Relaxed crystal structures

InCl (P63/mmc), relaxed in r2SCAN+rVV10:
{"group": "P6_3/mmc", "cell": {"a": 5.338, "c": 6.283}, "sites": [["In", "2c", "1/3", "2/3", 0.25], ["Cl", "2d", "1/3", "2/3", 0.75]]}

PbO (P63mc), relaxed in r2SCAN+rVV10:
{"group": "P6_3mc", "cell": {"a": 3.663, "c": 7.268}, "sites": [["Pb", "2b", "1/3", "2/3", 0], ["O", "2b", "1/3", "2/3", 0.36]]}

ScAs (P63/mmc), relaxed in r2SCAN+rVV10:
{"group": "P6_3/mmc", "cell": {"a": 4.622, "c": 5.379}, "sites": [["Sc", "2c", "1/3", "2/3", 0.25], ["As", "2d", "1/3", "2/3", 0.75]]}
